Relaxed structures from a DFT study of N on C's site next to interstitial C in C (Fd-3m)

They can include metastable forms and reference structures, such as a clean host or a free molecule. Learned potentials proposed many of the starting structures, and made any amorphous part.

A periodic cell (C256N, charge +1), relaxed in r2SCAN:
257
Lattice="-7.1195 7.1195 7.1195 7.1195 -7.1195 7.1195 7.1195 7.1195 -7.1195" pbc="T T T"
C 7.114 5.344 -5.34
C 4.451 6.231 -4.45
C 6.224 8.012 -4.452
C 6.228 4.451 -4.449
C 3.559 3.562 -3.559
C 7.119 3.562 -3.56
C 5.339 5.341 -3.559
C 3.569 7.128 -3.559
C 7.109 7.128 -3.56
C 2.669 2.673 -2.67
C 4.45 4.451 -2.67
C 8.006 4.456 -2.673
C 2.685 6.248 -2.668
C 6.227 6.231 -2.669
C 4.454 8.012 -2.667
C 2.678 9.785 -2.667
C 1.786 3.575 -1.785
C 5.339 3.556 -1.785
C 8.903 3.561 -1.784
C 3.563 5.344 -1.779
C 7.117 5.339 -1.78
C 1.79 7.13 -1.774
C 5.34 7.12 -1.775
C 3.566 8.9 -1.774
C 1.788 10.67 -1.776
C 4.448 2.667 -0.896
C 8.015 2.667 -0.898
C 6.231 4.439 -0.898
C 2.673 4.453 -0.889
C 0.897 6.247 -0.883
C 4.453 6.227 -0.886
C 8.008 6.228 -0.889
C 2.678 8.014 -0.88
C 6.228 8.007 -0.882
C 0.897 9.787 -0.881
C 3.555 0.01 -0.008
C 7.121 0.007 -0.007
C 1.769 1.782 -0.013
C 5.339 1.78 -0.007
C 8.908 1.778 -0.012
C 12.458 1.779 -0.013
C 3.557 3.552 -0.007
C 7.124 3.551 -0.007
C 1.78 5.342 0.001
C 5.339 5.316 -0.012
C 8.901 5.336 -0.001
C 0.004 7.129 0.008
C 3.563 7.118 0.011
C 7.116 7.111 0.004
C 1.789 8.901 0.013
C 5.339 8.898 0.014
C 0.001 10.671 0.008
C 2.661 -0.873 0.883
C 6.231 -0.87 0.881
C 0.88 0.895 0.88
C 4.446 0.896 0.884
C 8.016 0.892 0.882
C 11.57 0.888 0.882
C 2.661 2.667 0.882
C 6.232 2.663 0.883
C 9.798 2.665 0.879
C 4.447 4.428 0.881
C 8.017 4.433 0.883
C 0.889 4.451 0.891
C -0.89 6.243 0.901
C 2.67 6.223 0.893
C 6.235 6.185 0.871
C 0.894 8.013 0.898
C 4.465 8.005 0.91
C -0.89 9.786 0.897
C 2.678 9.802 0.906
C 0.885 11.572 0.89
C 5.33 7.025 1.749
C 10.68 -1.781 1.781
C 3.547 -1.745 1.772
C 7.126 -1.748 1.773
C 1.769 0.011 1.774
C 5.338 0.014 1.775
C 8.906 0.008 1.776
C 12.458 0 1.776
C -0.007 1.78 1.774
C 3.553 1.78 1.774
C 7.125 1.779 1.774
C 10.685 1.779 1.774
C 5.339 3.544 1.775
C 8.909 3.549 1.774
C 1.771 3.55 1.777
C -0.003 5.341 1.781
C 3.548 5.301 1.77
C 7.13 5.306 1.774
C -1.78 7.125 1.787
C 1.78 7.115 1.782
C 0.001 8.9 1.785
C 3.582 8.91 1.816
C -1.781 10.675 1.786
C 1.773 10.694 1.785
C 9.791 -2.663 2.673
C 2.627 -2.61 2.668
C 6.242 -2.606 2.659
C 0.873 -0.872 2.669
C 4.444 -0.864 2.666
C 8.02 -0.869 2.668
C 2.661 0.897 2.667
C 6.232 0.897 2.667
C 9.797 0.894 2.667
C -2.666 2.667 2.667
C 0.881 2.665 2.668
C 4.446 2.662 2.667
C 8.017 2.662 2.666
C -0.893 4.447 2.669
C 2.657 4.426 2.668
C 6.234 4.423 2.666
C 9.804 4.433 2.668
C -2.669 6.228 2.671
C 0.885 6.222 2.673
C 4.43 6.159 2.657
C 8.047 6.173 2.669
C 6.296 7.805 2.658
C -0.89 8.011 2.674
C 2.67 7.997 2.685
C -2.671 9.789 2.673
C 0.889 9.792 2.671
C 3.494 -3.456 3.554
C 7.184 -3.456 3.566
C 1.755 -1.747 3.558
C 5.339 -1.738 3.56
C 8.923 -1.747 3.562
C 3.552 0.015 3.56
C 7.126 0.015 3.56
C -1.781 1.78 3.56
C 1.771 1.78 3.56
C 5.339 1.779 3.56
C 8.907 1.78 3.56
C 3.552 3.543 3.56
C 7.126 3.543 3.56
C -3.551 3.551 3.559
C -0.01 3.551 3.561
C -1.781 5.338 3.56
C 1.755 5.307 3.56
C 5.339 5.294 3.56
C 8.923 5.307 3.56
C 3.498 7.006 3.55
C 7.18 7.006 3.57
C -3.56 7.117 3.559
C -0.001 7.117 3.561
C 5.339 8.301 3.56
C -1.781 8.9 3.56
C 1.78 8.898 3.56
C -4.446 6.222 4.447
C -0.892 6.228 4.449
C -2.671 8.011 4.446
C 0.889 8.006 4.449
C -0.89 9.789 4.447
C 2.675 9.798 4.43
C 6.291 -4.225 4.471
C 4.436 -2.606 4.461
C 8.05 -2.61 4.452
C 2.658 -0.869 4.452
C 6.234 -0.864 4.454
C 0.881 0.894 4.453
C 4.446 0.897 4.453
C 8.017 0.897 4.453
C -0.896 2.667 4.453
C 2.661 2.662 4.454
C 6.232 2.662 4.453
C -2.668 4.447 4.451
C 0.874 4.433 4.452
C 4.444 4.423 4.454
C 8.021 4.426 4.452
C 2.631 6.173 4.451
C 6.248 6.159 4.463
C 4.382 7.805 4.462
C 3.552 -1.748 5.347
C 7.131 -1.745 5.348
C 1.772 0.008 5.344
C 5.34 0.014 5.345
C -0.007 1.779 5.346
C 3.553 1.779 5.346
C 7.125 1.78 5.346
C 1.769 3.549 5.346
C 5.339 3.544 5.345
C -1.781 3.559 5.344
C -3.558 5.341 5.339
C -0.005 5.335 5.341
C 3.547 5.306 5.346
C -1.781 7.125 5.333
C 1.774 7.107 5.335
C -3.562 8.9 5.334
C 0.001 8.899 5.335
C 3.582 8.883 5.301
C 5.353 -3.468 5.382
C 7.13 5.301 5.35
C 5.348 7.025 5.371
C 4.471 -4.448 6.206
C 8 -4.437 6.214
C 2.672 -2.665 6.225
C 4.447 -0.87 6.239
C 2.662 0.892 6.238
C 6.232 0.896 6.236
C -2.67 2.671 6.237
C 0.88 2.665 6.241
C 4.446 2.663 6.236
C 2.661 4.434 6.237
C 6.231 4.428 6.239
C -4.45 4.451 6.229
C -0.896 4.452 6.234
C -2.671 6.243 6.219
C 0.886 6.226 6.23
C 4.443 6.185 6.249
C 8.008 6.223 6.227
C -4.455 8.013 6.222
C -0.889 8.012 6.223
C 2.677 8.002 6.215
C 6.213 8.005 6.21
C 6.235 -2.618 6.259
C 3.565 -3.561 7.106
C 7.116 -3.548 7.119
C 5.341 -1.753 7.136
C 3.557 0.007 7.127
C 1.77 1.778 7.132
C 5.339 1.78 7.126
C -3.557 3.572 7.121
C -0.007 3.559 7.134
C 3.554 3.551 7.127
C -5.341 5.342 7.119
C 1.777 5.336 7.121
C 5.339 5.316 7.132
C -1.783 5.367 7.103
C 3.562 7.111 7.116
C 7.115 7.118 7.109
C 6.228 -4.448 8.002
C 4.454 -2.668 8.006
C 2.672 -0.894 8.01
C 0.882 0.882 8.024
C 4.448 0.893 8.016
C -0.913 2.672 8.034
C 2.663 2.667 8.018
C 4.447 4.439 8.018
C -2.676 4.502 7.981
C 0.886 4.454 8.015
C 2.67 6.228 8.009
C 6.224 6.227 8.006
C 5.339 -3.56 8.895
C 3.563 -1.785 8.898
C 1.785 -0.013 8.904
C -0.024 1.764 8.939
C 3.557 1.78 8.905
C 1.774 3.561 8.904
C -1.794 3.652 8.857
C 2.669 0.886 9.791
C 0.884 2.678 9.81
C -2.733 2.894 9.768
C 1.778 1.779 10.68
N -1.781 2.437 10.679
C 0.888 0.877 11.554
C -0.023 1.79 12.423
C 1.778 -0.004 12.457

A periodic cell (C256N, net moment 1 μB), relaxed in r2SCAN:
257
Lattice="-7.1195 7.1195 7.1195 7.1195 -7.1195 7.1195 7.1195 7.1195 -7.1195" pbc="T T T"
C 7.115 5.344 -5.339
C 6.223 8.012 -4.451
C 6.228 4.449 -4.448
C 4.449 6.23 -4.449
C 7.121 3.561 -3.56
C 5.338 5.34 -3.559
C 3.568 7.127 -3.558
C 7.109 7.127 -3.561
C 4.448 4.449 -2.671
C 8.009 4.454 -2.674
C 2.683 6.247 -2.668
C 6.227 6.23 -2.669
C 4.454 8.012 -2.667
C 2.677 9.785 -2.667
C 5.339 3.552 -1.789
C 8.91 3.559 -1.787
C 3.562 5.344 -1.779
C 7.118 5.335 -1.783
C 1.789 7.131 -1.772
C 5.339 7.118 -1.776
C 3.565 8.9 -1.774
C 1.786 10.671 -1.776
C 4.446 2.666 -0.898
C 8.018 2.665 -0.9
C 6.23 4.433 -0.904
C 2.67 4.453 -0.89
C 0.897 6.248 -0.881
C 4.453 6.225 -0.888
C 8.008 6.226 -0.891
C 2.679 8.014 -0.879
C 6.227 8.006 -0.884
C 0.899 9.787 -0.879
C 3.551 0.012 -0.01
C 7.121 0.008 -0.007
C 1.763 1.784 -0.015
C 5.338 1.78 -0.008
C 8.91 1.776 -0.011
C 12.457 1.779 -0.01
C 7.125 3.548 -0.01
C 3.555 3.552 -0.007
C 1.781 5.344 0.003
C 5.341 5.307 -0.021
C 8.901 5.335 -0.002
C 0.006 7.131 0.011
C 3.565 7.12 0.013
C 7.114 7.105 -0.001
C 1.794 8.903 0.016
C 0.002 10.671 0.008
C 2.66 -0.871 0.882
C 6.23 -0.867 0.88
C 9.788 -0.893 0.892
C 0.877 0.895 0.88
C 4.444 0.898 0.882
C 8.016 0.893 0.882
C 11.569 0.887 0.885
C 2.658 2.668 0.88
C 6.232 2.662 0.882
C 9.798 2.665 0.881
C 4.446 4.427 0.879
C 8.016 4.431 0.882
C 0.888 4.453 0.892
C -0.89 6.247 0.905
C 2.673 6.224 0.895
C 6.23 6.171 0.855
C 0.899 8.014 0.901
C 4.472 8.002 0.909
C -0.889 9.785 0.899
C 2.686 9.801 0.908
C 0.887 11.572 0.891
C 5.349 7.015 1.732
C 10.677 -1.784 1.784
C 3.547 -1.743 1.769
C 7.125 -1.745 1.773
C 1.767 0.012 1.773
C 5.337 0.016 1.773
C 8.905 0.008 1.778
C 12.457 -0.001 1.777
C -0.008 1.781 1.775
C 3.551 1.781 1.773
C 7.124 1.779 1.774
C 10.684 1.779 1.775
C 5.339 3.544 1.774
C 8.909 3.548 1.774
C 1.77 3.552 1.777
C -0.001 5.344 1.784
C 3.551 5.305 1.773
C 7.129 5.303 1.769
C -1.78 7.127 1.79
C 1.791 7.12 1.788
C 0.004 8.9 1.787
C 3.602 8.919 1.824
C -1.782 10.672 1.79
C 1.778 10.694 1.785
C 6.273 7.784 2.625
C 9.786 -2.665 2.675
C 2.633 -2.611 2.669
C 6.241 -2.601 2.657
C 0.874 -0.873 2.669
C 4.443 -0.862 2.665
C 8.019 -0.867 2.668
C 2.66 0.898 2.666
C 6.231 0.898 2.667
C 9.796 0.894 2.668
C -2.666 2.667 2.668
C 0.88 2.666 2.668
C 4.445 2.662 2.667
C 8.016 2.662 2.667
C -0.893 4.449 2.67
C 2.657 4.427 2.668
C 6.233 4.422 2.665
C 9.803 4.433 2.669
C -2.671 6.23 2.672
C 0.89 6.225 2.675
C 4.435 6.161 2.657
C 8.043 6.171 2.668
C -0.889 8.012 2.676
C 2.687 8.002 2.694
C -2.673 9.787 2.676
C 0.895 9.792 2.672
C 3.508 -3.455 3.549
C 7.166 7.015 3.549
C 10.675 -3.559 3.561
C 7.169 -3.455 3.572
C 1.757 -1.747 3.557
C 5.338 -1.734 3.56
C 8.919 -1.747 3.564
C 3.551 0.016 3.559
C 7.125 0.016 3.561
C -1.781 1.78 3.56
C 1.77 1.78 3.56
C 5.338 1.78 3.56
C 8.907 1.78 3.56
C 3.551 3.544 3.561
C 7.125 3.544 3.559
C -3.552 3.552 3.559
C -0.011 3.552 3.561
C -1.781 5.34 3.56
C 1.757 5.307 3.564
C 5.338 5.295 3.56
C 8.919 5.307 3.557
C 3.51 7.015 3.572
C 0.002 7.118 3.561
C 5.338 8.285 3.56
C -1.781 8.899 3.56
C 1.789 8.899 3.561
C 9.782 -4.447 4.449
C -0.892 6.23 4.449
C -2.673 8.012 4.445
C 0.894 8.006 4.449
C -0.889 9.787 4.445
C 2.688 9.794 4.428
C 6.257 -4.213 4.479
C 4.435 -2.601 4.464
C 8.043 -2.611 4.452
C 2.657 -0.867 4.452
C 6.233 -0.862 4.455
C 0.88 0.894 4.453
C 4.445 0.898 4.453
C 8.017 0.898 4.454
C -0.897 2.667 4.452
C 2.66 2.662 4.454
C 6.232 2.662 4.454
C -2.67 4.449 4.45
C 0.874 4.433 4.452
C 4.443 4.422 4.455
C 8.019 4.427 4.452
C 2.633 6.171 4.452
C 6.241 6.161 4.463
C 4.403 7.784 4.496
C 8.899 -3.545 5.335
C 3.551 -1.745 5.347
C 1.771 0.008 5.343
C 5.339 0.016 5.347
C -0.008 1.779 5.346
C 3.552 1.779 5.346
C 7.125 1.781 5.347
C 1.768 3.548 5.347
C 5.337 3.544 5.347
C -1.782 3.561 5.343
C -3.561 5.344 5.337
C -0.005 5.335 5.341
C 7.125 5.305 5.347
C -1.783 7.127 5.331
C 1.777 7.105 5.337
C -3.567 8.9 5.333
C 0.004 8.898 5.334
C 3.593 8.875 5.305
C 5.35 -3.455 5.391
C 7.129 -1.743 5.351
C 3.547 5.303 5.351
C 5.327 7.015 5.388
C 4.47 -4.445 6.21
C 7.99 -4.437 6.212
C 2.673 -2.665 6.225
C 4.446 -0.867 6.241
C 2.66 0.893 6.238
C 6.232 0.898 6.239
C -2.67 2.673 6.236
C 0.878 2.665 6.24
C 4.445 2.662 6.239
C 2.66 4.431 6.239
C 6.23 4.427 6.241
C -4.451 4.453 6.229
C -0.896 4.454 6.232
C -2.673 6.247 6.215
C 0.887 6.226 6.23
C 8.003 6.224 6.225
C -4.462 8.014 6.219
C -0.889 8.013 6.222
C 2.681 8 6.218
C 6.205 8.002 6.211
C 6.23 -2.611 6.266
C 4.446 6.171 6.265
C 3.566 -3.56 7.108
C 7.113 -3.545 7.121
C 5.341 -1.747 7.141
C 3.556 0.008 7.127
C -1.781 1.779 7.131
C 1.767 1.776 7.132
C 5.338 1.78 7.129
C 3.551 3.548 7.131
C -3.556 3.575 7.119
C -0.009 3.559 7.132
C -5.343 5.344 7.118
C 1.776 5.335 7.123
C 5.335 5.307 7.141
C -1.785 5.372 7.099
C 3.562 7.105 7.122
C 7.111 7.12 7.108
C 6.226 -4.447 8.004
C 4.453 -2.665 8.008
C 2.67 -0.893 8.01
C 0.876 0.881 8.022
C 4.446 0.894 8.018
C -0.913 2.675 8.03
C 2.658 2.665 8.02
C 4.447 4.433 8.025
C -2.673 4.509 7.974
C 0.883 4.455 8.015
C 6.223 6.225 8.009
C -1.793 3.664 8.849
C 5.339 -3.559 8.897
C 3.562 -1.784 8.899
C 1.78 -0.014 8.904
C -0.036 1.755 8.935
C 3.553 1.779 8.906
C 1.766 3.559 8.907
C 2.663 0.887 9.791
C 0.869 2.675 9.812
C -2.7 2.907 9.761
C 3.555 -0.001 10.679
C 1.767 1.779 10.679
N -1.781 2.434 10.679
C 0.87 0.882 11.546
C 2.667 -0.895 11.565
C -0.045 1.8 12.416
C 1.766 0 12.452

A periodic cell (C256N, charge -1), relaxed in r2SCAN:
257
Lattice="-7.1195 7.1195 7.1195 7.1195 -7.1195 7.1195 7.1195 7.1195 -7.1195" pbc="T T T"
C 7.115 5.345 -5.341
C 6.223 8.013 -4.452
C 6.229 4.45 -4.448
C 4.451 6.23 -4.45
C 7.123 3.561 -3.561
C 5.339 5.34 -3.56
C 3.57 7.129 -3.558
C 7.108 7.129 -3.561
C 4.449 4.45 -2.671
C 8.012 4.455 -2.676
C 2.687 6.249 -2.669
C 6.228 6.23 -2.67
C 4.456 8.013 -2.667
C 2.679 9.785 -2.667
C 5.341 3.551 -1.79
C 8.916 3.557 -1.791
C 3.564 5.345 -1.779
C 7.12 5.334 -1.784
C 1.792 7.133 -1.772
C 5.341 7.119 -1.776
C 3.567 8.901 -1.773
C 1.788 10.671 -1.777
C 4.447 2.666 -0.9
C 8.023 2.664 -0.904
C 6.231 4.431 -0.906
C 2.671 4.453 -0.89
C 4.455 6.225 -0.888
C 8.008 6.226 -0.891
C 0.898 6.25 -0.881
C 2.681 8.015 -0.878
C 6.227 8.006 -0.881
C 0.899 9.787 -0.881
C 3.551 0.014 -0.013
C 7.122 0.008 -0.008
C 1.765 1.786 -0.014
C 5.34 1.78 -0.01
C 8.917 1.774 -0.018
C 7.128 3.546 -0.013
C 3.557 3.552 -0.008
C 1.782 5.345 0.003
C 5.344 5.305 -0.023
C 8.903 5.333 -0.004
C 0.008 7.133 0.013
C 3.569 7.121 0.015
C 7.114 7.103 0.001
C 1.794 8.906 0.014
C 5.338 8.899 0.015
C 0.002 10.671 0.008
C 2.66 -0.869 0.881
C 6.231 -0.867 0.879
C 0.878 0.896 0.878
C 4.445 0.898 0.88
C 8.02 0.892 0.878
C 11.571 0.887 0.881
C 2.66 2.667 0.88
C 6.234 2.661 0.88
C 9.803 2.664 0.876
C 4.447 4.425 0.878
C 8.019 4.429 0.88
C 0.889 4.453 0.892
C -0.889 6.249 0.907
C 2.675 6.225 0.896
C 6.23 6.167 0.854
C 0.901 8.015 0.902
C 4.472 8.005 0.915
C -0.888 9.785 0.9
C 2.685 9.801 0.906
C 0.888 11.573 0.89
C 5.351 7.007 1.732
C 10.677 -1.785 1.784
C 3.547 -1.74 1.768
C 7.123 -1.746 1.776
C 1.767 0.014 1.772
C 5.338 0.017 1.772
C 8.907 0.008 1.776
C 12.457 -0.001 1.776
C -0.008 1.782 1.773
C 3.552 1.781 1.773
C 7.127 1.778 1.772
C 10.687 1.778 1.772
C 5.341 3.542 1.772
C 8.912 3.546 1.77
C 1.771 3.552 1.777
C 0 5.345 1.784
C 3.552 5.302 1.773
C 7.131 5.299 1.767
C -1.779 7.129 1.791
C 1.794 7.121 1.789
C 0.006 8.901 1.788
C 3.6 8.932 1.821
C -1.782 10.671 1.79
C 1.779 10.697 1.784
C 6.249 7.758 2.65
C 9.786 -2.665 2.676
C 2.631 -2.604 2.668
C 6.24 -2.603 2.659
C 0.872 -0.87 2.669
C 4.444 -0.861 2.665
C 8.02 -0.867 2.668
C 2.66 0.898 2.666
C 6.233 0.897 2.666
C 9.799 0.894 2.666
C -2.664 2.667 2.667
C 0.88 2.666 2.667
C 4.446 2.661 2.666
C 8.019 2.661 2.665
C -0.892 4.45 2.67
C 2.657 4.425 2.668
C 6.235 4.419 2.664
C 9.805 4.431 2.668
C -2.67 6.23 2.671
C 0.892 6.225 2.675
C 4.435 6.154 2.656
C 8.045 6.167 2.669
C -0.888 8.013 2.676
C 2.694 8.005 2.693
C -2.673 9.787 2.676
C 0.898 9.793 2.671
C 3.512 -3.456 3.538
C 7.167 7.007 3.548
C 10.674 -3.558 3.561
C 7.166 -3.456 3.581
C 1.756 -1.744 3.554
C 5.339 -1.734 3.56
C 8.922 -1.744 3.565
C 3.552 0.017 3.558
C 7.127 0.017 3.561
C -1.78 1.781 3.56
C 1.769 1.78 3.56
C 5.339 1.779 3.56
C 8.909 1.78 3.559
C 3.551 3.542 3.561
C 7.127 3.542 3.558
C -3.55 3.551 3.558
C -0.011 3.551 3.562
C -1.78 5.34 3.56
C 1.757 5.305 3.564
C 5.339 5.29 3.56
C 8.921 5.305 3.555
C 3.512 7.007 3.572
C 0.004 7.119 3.561
N 5.339 8.244 3.56
C -1.78 8.9 3.56
C 1.795 8.899 3.559
C 9.78 -4.446 4.448
C -2.669 4.45 4.45
C -0.89 6.23 4.448
C -2.673 8.013 4.443
C 0.898 8.006 4.447
C -0.887 9.787 4.444
C 2.698 9.796 4.42
C 6.266 -4.224 4.486
C 4.439 -2.603 4.46
C 8.047 -2.604 4.451
C 2.658 -0.867 4.452
C 6.234 -0.861 4.454
C 0.88 0.894 4.453
C 4.445 0.897 4.454
C 8.018 0.898 4.454
C -0.896 2.667 4.453
C 2.659 2.661 4.455
C 6.233 2.661 4.453
C 0.873 4.431 4.452
C 4.444 4.419 4.455
C 8.021 4.425 4.452
C 2.634 6.167 4.451
C 6.243 6.154 4.464
C 4.429 7.758 4.469
C 8.899 -3.542 5.335
C 3.555 -1.746 5.344
C 1.771 0.008 5.343
C 5.34 0.017 5.347
C -0.009 1.778 5.347
C 3.551 1.778 5.348
C 7.126 1.781 5.347
C 1.766 3.546 5.349
C 5.337 3.542 5.347
C -1.782 3.561 5.344
C -3.561 5.345 5.335
C -0.005 5.334 5.341
C 7.126 5.302 5.347
C -1.782 7.129 5.328
C 1.78 7.103 5.335
C -3.567 8.901 5.332
C 0.007 8.898 5.331
C 3.621 8.877 5.278
C 5.361 -3.456 5.387
C 7.131 -1.74 5.352
C 3.547 5.299 5.352
C 5.327 7.007 5.387
C 4.479 -4.443 6.201
C 7.993 -4.438 6.213
C 2.677 -2.666 6.222
C 4.447 -0.867 6.241
C 2.658 0.892 6.241
C 6.233 0.898 6.239
C -2.669 2.674 6.238
C 0.876 2.664 6.244
C 4.444 2.661 6.24
C 2.659 4.429 6.239
C 6.231 4.425 6.241
C -4.45 4.453 6.228
C -0.896 4.455 6.232
C -2.671 6.249 6.212
C 0.888 6.226 6.229
C 8.003 6.225 6.224
C -4.462 8.015 6.218
C -0.887 8.014 6.22
C 2.69 7.995 6.208
C 6.206 8.005 6.205
C 6.23 -2.604 6.267
C 4.448 6.167 6.265
C 5.34 -5.34 7.104
C 3.571 -3.563 7.102
C 7.115 -3.542 7.12
C 5.345 -1.744 7.143
C 3.556 0.008 7.128
C 1.761 1.774 7.138
C 5.339 1.78 7.129
C 3.55 3.546 7.132
C -3.556 3.578 7.119
C -0.012 3.557 7.137
C -5.343 5.345 7.116
C 1.775 5.333 7.123
C 5.335 5.305 7.142
C -1.786 5.375 7.096
C 3.564 7.103 7.118
C 7.11 7.121 7.104
C 6.228 -4.446 8.001
C 4.455 -2.665 8.006
C 2.671 -0.894 8.01
C 0.868 0.876 8.03
C 4.446 0.894 8.019
C -0.92 2.677 8.038
C 2.655 2.664 8.023
C 4.447 4.431 8.026
C -2.672 4.515 7.971
C 0.882 4.454 8.017
C 2.67 6.226 8.011
C 6.224 6.225 8.007
C 5.341 -3.558 8.895
C 3.564 -1.785 8.898
C 1.778 -0.017 8.904
C 3.551 1.778 8.907
C 1.762 3.557 8.911
C -1.802 3.663 8.852
C -0.062 1.757 8.961
C 2.661 0.887 9.792
C 0.861 2.677 9.819
C -2.707 2.895 9.753
C 3.555 -0.001 10.678
C 1.764 1.78 10.68
C -1.78 2.398 10.679
C 0.865 0.885 11.546
C 2.667 -0.894 11.564
C 1.764 0.002 12.45
C -0.041 1.812 12.418
